Relaxed structures from a DFT study of the reaction SiH3CH3(g) → SiH2CH3* + H* (dissociative adsorption; SiH2CH3 goes to the Sb atom and H to the Si atom) at the two atoms of one dimer (bare Si and bare Sb) on clean Si(001)-2×1

They can include metastable forms and reference structures, such as a clean host or a free molecule. Learned potentials proposed many of the starting structures, and made any amorphous part.

A slab (CH38SbSi112, net moment 1 μB), relaxed in r2SCAN+rVV10 with the first 64 atoms held:
152
Lattice="15.3748 0 0 0 15.3748 0 0 0 27.5" pbc="T T F"
H 1.922 0.789 6
H 5.766 0.789 6
H 9.609 0.789 6
H 13.453 0.789 6
H 1.922 3.055 6
H 5.766 3.055 6
H 9.609 3.055 6
H 13.453 3.055 6
H 1.922 4.633 6
H 5.766 4.633 6
H 9.609 4.633 6
H 13.453 4.633 6
H 1.922 6.899 6
H 5.766 6.899 6
H 9.609 6.899 6
H 13.453 6.899 6
H 1.922 8.476 6
H 5.766 8.476 6
H 9.609 8.476 6
H 13.453 8.476 6
H 1.922 10.742 6
H 5.766 10.742 6
H 9.609 10.742 6
H 13.453 10.742 6
H 1.922 12.32 6
H 5.766 12.32 6
H 9.609 12.32 6
H 13.453 12.32 6
H 1.922 14.586 6
H 5.766 14.586 6
H 9.609 14.586 6
H 13.453 14.586 6
Si 1.922 1.922 6.968
Si 5.766 1.922 6.968
Si 9.609 1.922 6.968
Si 13.453 1.922 6.968
Si 1.922 5.766 6.968
Si 5.766 5.766 6.968
Si 9.609 5.766 6.968
Si 13.453 5.766 6.968
Si 1.922 9.609 6.968
Si 5.766 9.609 6.968
Si 9.609 9.609 6.968
Si 13.453 9.609 6.968
Si 1.922 13.453 6.968
Si 5.766 13.453 6.968
Si 9.609 13.453 6.968
Si 13.453 13.453 6.968
Si 0 1.922 8.327
Si 3.844 1.922 8.327
Si 7.687 1.922 8.327
Si 11.531 1.922 8.327
Si 0 5.766 8.327
Si 3.844 5.766 8.327
Si 7.687 5.766 8.327
Si 11.531 5.766 8.327
Si 0 9.609 8.327
Si 3.844 9.609 8.327
Si 7.687 9.609 8.327
Si 11.531 9.609 8.327
Si 0 13.453 8.327
Si 3.844 13.453 8.327
Si 7.687 13.453 8.327
Si 11.531 13.453 8.327
Si 3.906 0 9.684
Si 7.676 0 9.691
Si 11.588 0 9.69
Si 15.36 0 9.686
Si 3.86 3.842 9.682
Si 7.635 3.844 9.688
Si 11.549 3.844 9.687
Si 15.32 3.842 9.68
Si 3.897 7.687 9.679
Si 7.654 7.687 9.672
Si 11.589 7.687 9.678
Si 15.359 7.687 9.681
Si 3.859 11.532 9.682
Si 7.635 11.531 9.688
Si 11.548 11.531 9.687
Si 15.319 11.533 9.68
Si 1.953 0 10.947
Si 1.896 3.841 10.947
Si 1.946 7.687 10.945
Si 9.621 7.686 10.917
Si 1.895 11.535 10.945
Si 9.638 -0.001 10.965
Si 9.59 3.842 10.962
Si 9.589 11.532 10.962
Si 5.795 -0.001 11.142
Si 13.482 -0.001 11.142
Si 5.738 3.834 11.133
Si 13.432 3.832 11.133
Si 5.783 7.687 11.131
Si 13.479 7.688 11.132
Si 5.737 11.542 11.133
Si 13.431 11.543 11.132
Si 9.598 9.584 12.249
Si 1.924 1.921 12.273
Si 9.61 1.923 12.296
Si 1.923 5.765 12.267
Si 9.598 5.789 12.25
Si 1.922 9.611 12.265
Si 9.607 13.449 12.298
Si 1.923 13.454 12.274
Si 5.75 5.76 12.527
Si 13.484 5.76 12.526
Si 5.75 9.615 12.525
Si 13.483 9.616 12.526
Si 5.764 1.919 12.552
Si 13.46 1.919 12.552
Si 5.763 13.455 12.553
Si 13.458 13.455 12.554
Si 11.436 5.766 13.724
Si 11.434 9.612 13.725
Si 3.739 1.815 13.804
Si 11.44 1.794 13.812
Si 0.111 2.025 13.804
Si 7.786 2.015 13.812
Si 7.789 5.63 13.753
Si 0.116 5.653 13.807
Si 3.736 5.869 13.796
Si 3.736 9.518 13.792
Si 0.115 9.723 13.805
Si 7.788 9.741 13.751
Si 0.11 13.348 13.805
Si 7.784 13.353 13.815
Si 3.738 13.565 13.805
Si 11.436 13.578 13.815
Si 0.989 -0.001 14.537
Si 2.86 3.842 14.535
Si 10.538 3.79 14.536
Si 0.98 7.689 14.531
Si 2.856 11.542 14.535
Si 10.527 11.585 14.539
Si 8.662 15.371 14.557
Si 8.401 7.686 14.661
Si 3.211 7.697 15.241
Si 3.213 0.003 15.264
Si 10.891 0 15.267
Si 0.636 3.838 15.265
Si 8.312 3.847 15.251
Si 0.634 11.535 15.267
Si 8.302 11.517 15.256
Sb 10.923 7.688 15.428
H 7.605 7.722 16.227
H 5.153 6.211 17.021
H 6.52 5.168 17.489
C 5.975 6.082 17.729
Si 7.096 7.549 17.698
H 6.444 8.85 17.96
H 8.348 7.398 18.47
H 5.54 5.983 18.728

A slab (CH38SbSi112, net moment 1 μB), relaxed in r2SCAN+rVV10 with the first 64 atoms held:
152
Lattice="15.3748 0 0 0 15.3748 0 0 0 27.5" pbc="T T F"
H 1.922 0.789 6
H 5.766 0.789 6
H 9.609 0.789 6
H 13.453 0.789 6
H 1.922 3.055 6
H 5.766 3.055 6
H 9.609 3.055 6
H 13.453 3.055 6
H 1.922 4.633 6
H 5.766 4.633 6
H 9.609 4.633 6
H 13.453 4.633 6
H 1.922 6.899 6
H 5.766 6.899 6
H 9.609 6.899 6
H 13.453 6.899 6
H 1.922 8.476 6
H 5.766 8.476 6
H 9.609 8.476 6
H 13.453 8.476 6
H 1.922 10.742 6
H 5.766 10.742 6
H 9.609 10.742 6
H 13.453 10.742 6
H 1.922 12.32 6
H 5.766 12.32 6
H 9.609 12.32 6
H 13.453 12.32 6
H 1.922 14.586 6
H 5.766 14.586 6
H 9.609 14.586 6
H 13.453 14.586 6
Si 1.922 1.922 6.968
Si 5.766 1.922 6.968
Si 9.609 1.922 6.968
Si 13.453 1.922 6.968
Si 1.922 5.766 6.968
Si 5.766 5.766 6.968
Si 9.609 5.766 6.968
Si 13.453 5.766 6.968
Si 1.922 9.609 6.968
Si 5.766 9.609 6.968
Si 9.609 9.609 6.968
Si 13.453 9.609 6.968
Si 1.922 13.453 6.968
Si 5.766 13.453 6.968
Si 9.609 13.453 6.968
Si 13.453 13.453 6.968
Si 0 1.922 8.327
Si 3.844 1.922 8.327
Si 7.687 1.922 8.327
Si 11.531 1.922 8.327
Si 0 5.766 8.327
Si 3.844 5.766 8.327
Si 7.687 5.766 8.327
Si 11.531 5.766 8.327
Si 0 9.609 8.327
Si 3.844 9.609 8.327
Si 7.687 9.609 8.327
Si 11.531 9.609 8.327
Si 0 13.453 8.327
Si 3.844 13.453 8.327
Si 7.687 13.453 8.327
Si 11.531 13.453 8.327
Si 3.906 0 9.684
Si 7.675 0 9.69
Si 11.587 0 9.69
Si 15.359 0 9.686
Si 3.86 3.842 9.682
Si 7.635 3.844 9.688
Si 11.548 3.844 9.686
Si 15.319 3.842 9.68
Si 3.897 7.687 9.679
Si 7.654 7.687 9.672
Si 11.589 7.687 9.678
Si 15.358 7.687 9.682
Si 3.861 11.532 9.683
Si 7.636 11.53 9.689
Si 11.549 11.53 9.686
Si 15.32 11.533 9.68
Si 1.952 0 10.946
Si 1.896 3.84 10.945
Si 1.947 7.687 10.945
Si 9.621 7.689 10.917
Si 1.896 11.533 10.946
Si 9.637 0.001 10.965
Si 9.59 3.842 10.962
Si 9.592 11.533 10.962
Si 5.794 0 11.141
Si 13.481 0 11.142
Si 5.737 3.833 11.133
Si 13.431 3.832 11.132
Si 5.783 7.687 11.132
Si 13.478 7.687 11.133
Si 5.739 11.541 11.135
Si 13.432 11.542 11.132
Si 9.599 5.79 12.248
Si 9.6 9.586 12.249
Si 1.923 1.921 12.272
Si 9.607 1.925 12.297
Si 1.923 5.764 12.266
Si 1.925 9.609 12.268
Si 1.922 13.453 12.273
Si 9.611 13.452 12.295
Si 5.748 5.759 12.526
Si 13.483 5.759 12.527
Si 5.751 9.614 12.529
Si 13.484 9.614 12.527
Si 5.764 1.918 12.553
Si 13.456 1.92 12.552
Si 5.763 13.457 12.552
Si 13.457 13.454 12.552
Si 7.789 5.629 13.747
Si 11.433 5.759 13.725
Si 11.435 9.613 13.725
Si 3.738 1.812 13.805
Si 11.436 1.797 13.814
Si 0.108 2.026 13.803
Si 7.785 2.022 13.815
Si 0.116 5.651 13.806
Si 3.736 5.864 13.797
Si 3.738 9.507 13.8
Si 0.116 9.719 13.807
Si 7.793 9.742 13.753
Si 0.108 13.346 13.804
Si 7.787 13.365 13.807
Si 3.738 13.562 13.804
Si 11.437 13.58 13.811
Si 0.985 -0.001 14.537
Si 2.857 3.837 14.536
Si 10.524 3.789 14.54
Si 0.986 7.685 14.532
Si 2.859 11.535 14.537
Si 10.54 11.586 14.546
Si 8.667 0.005 14.556
Si 8.403 7.683 14.659
Si 3.214 7.684 15.25
Si 8.308 11.532 15.246
Si 3.209 0 15.262
Si 10.895 0.001 15.267
Si 0.633 3.837 15.266
Si 8.298 3.855 15.258
Si 0.634 11.533 15.266
Sb 10.927 7.686 15.426
H 7.687 7.516 16.25
H 6.001 9.2 16.634
Si 6.895 8.282 17.367
H 8.701 9.855 17.899
H 6.153 7.166 17.993
C 8.151 9.094 18.454
H 8.854 8.365 18.859
H 7.644 9.585 19.288

A slab (CH38SbSi112, net moment 1 μB), relaxed in r2SCAN+rVV10 with the first 64 atoms held:
152
Lattice="15.3748 0 0 0 15.3748 0 0 0 27.5" pbc="T T F"
H 1.922 0.789 6
H 5.766 0.789 6
H 9.609 0.789 6
H 13.453 0.789 6
H 1.922 3.055 6
H 5.766 3.055 6
H 9.609 3.055 6
H 13.453 3.055 6
H 1.922 4.633 6
H 5.766 4.633 6
H 9.609 4.633 6
H 13.453 4.633 6
H 1.922 6.899 6
H 5.766 6.899 6
H 9.609 6.899 6
H 13.453 6.899 6
H 1.922 8.476 6
H 5.766 8.476 6
H 9.609 8.476 6
H 13.453 8.476 6
H 1.922 10.742 6
H 5.766 10.742 6
H 9.609 10.742 6
H 13.453 10.742 6
H 1.922 12.32 6
H 5.766 12.32 6
H 9.609 12.32 6
H 13.453 12.32 6
H 1.922 14.586 6
H 5.766 14.586 6
H 9.609 14.586 6
H 13.453 14.586 6
Si 1.922 1.922 6.968
Si 5.766 1.922 6.968
Si 9.609 1.922 6.968
Si 13.453 1.922 6.968
Si 1.922 5.766 6.968
Si 5.766 5.766 6.968
Si 9.609 5.766 6.968
Si 13.453 5.766 6.968
Si 1.922 9.609 6.968
Si 5.766 9.609 6.968
Si 9.609 9.609 6.968
Si 13.453 9.609 6.968
Si 1.922 13.453 6.968
Si 5.766 13.453 6.968
Si 9.609 13.453 6.968
Si 13.453 13.453 6.968
Si 0 1.922 8.327
Si 3.844 1.922 8.327
Si 7.687 1.922 8.327
Si 11.531 1.922 8.327
Si 0 5.766 8.327
Si 3.844 5.766 8.327
Si 7.687 5.766 8.327
Si 11.531 5.766 8.327
Si 0 9.609 8.327
Si 3.844 9.609 8.327
Si 7.687 9.609 8.327
Si 11.531 9.609 8.327
Si 0 13.453 8.327
Si 3.844 13.453 8.327
Si 7.687 13.453 8.327
Si 11.531 13.453 8.327
Si 3.906 0 9.684
Si 7.675 0 9.69
Si 11.586 0 9.691
Si 15.359 0 9.687
Si 3.86 3.842 9.682
Si 7.634 3.844 9.688
Si 11.548 3.844 9.687
Si 15.32 3.842 9.68
Si 3.897 7.687 9.679
Si 7.654 7.687 9.671
Si 11.589 7.687 9.678
Si 15.359 7.687 9.682
Si 3.86 11.532 9.682
Si 7.635 11.531 9.688
Si 11.55 11.531 9.685
Si 15.32 11.533 9.68
Si 1.952 0 10.947
Si 1.896 3.841 10.946
Si 1.947 7.687 10.945
Si 9.621 7.688 10.916
Si 1.896 11.533 10.946
Si 9.636 0.001 10.967
Si 9.589 3.843 10.961
Si 9.592 11.536 10.959
Si 5.794 -0.001 11.142
Si 13.48 -0.001 11.144
Si 5.738 3.833 11.134
Si 13.431 3.831 11.132
Si 5.783 7.686 11.131
Si 13.478 7.687 11.133
Si 5.738 11.541 11.133
Si 13.432 11.542 11.132
Si 9.597 5.79 12.248
Si 9.603 9.589 12.243
Si 1.922 1.922 12.273
Si 9.607 1.926 12.297
Si 1.923 5.765 12.267
Si 1.925 9.609 12.268
Si 1.922 13.453 12.273
Si 9.608 13.451 12.298
Si 5.75 5.759 12.528
Si 13.483 5.758 12.526
Si 5.751 9.614 12.525
Si 13.484 9.615 12.527
Si 5.764 1.918 12.552
Si 13.457 1.92 12.553
Si 5.763 13.455 12.552
Si 13.456 13.453 12.554
Si 11.433 5.757 13.722
Si 11.434 9.616 13.724
Si 7.795 9.745 13.742
Si 3.739 1.812 13.804
Si 11.435 1.797 13.815
Si 0.108 2.026 13.804
Si 7.785 2.019 13.814
Si 7.79 5.629 13.755
Si 0.116 5.652 13.807
Si 3.736 5.865 13.797
Si 3.739 9.509 13.798
Si 0.117 9.72 13.806
Si 0.108 13.347 13.804
Si 7.784 13.354 13.814
Si 3.738 13.562 13.803
Si 11.434 13.574 13.815
Si 0.987 -0.001 14.537
Si 2.858 3.837 14.534
Si 10.525 3.788 14.544
Si 0.985 7.686 14.533
Si 2.858 11.537 14.533
Si 8.662 -0.001 14.556
Si 10.529 11.583 14.553
Si 8.407 7.689 14.652
Si 3.214 7.687 15.249
Si 3.211 -0.001 15.261
Si 10.89 -0.001 15.264
Si 0.635 3.837 15.265
Si 8.298 3.851 15.262
Si 0.635 11.534 15.265
Si 8.296 11.517 15.258
Sb 10.93 7.685 15.421
H 7.556 7.727 16.177
Si 7.723 7.838 17.731
H 8.665 8.957 17.93
H 5.327 7.35 18.031
H 5.627 9.091 18
H 8.323 6.54 18.103
C 6.009 8.135 18.359
H 6.016 8.155 19.452
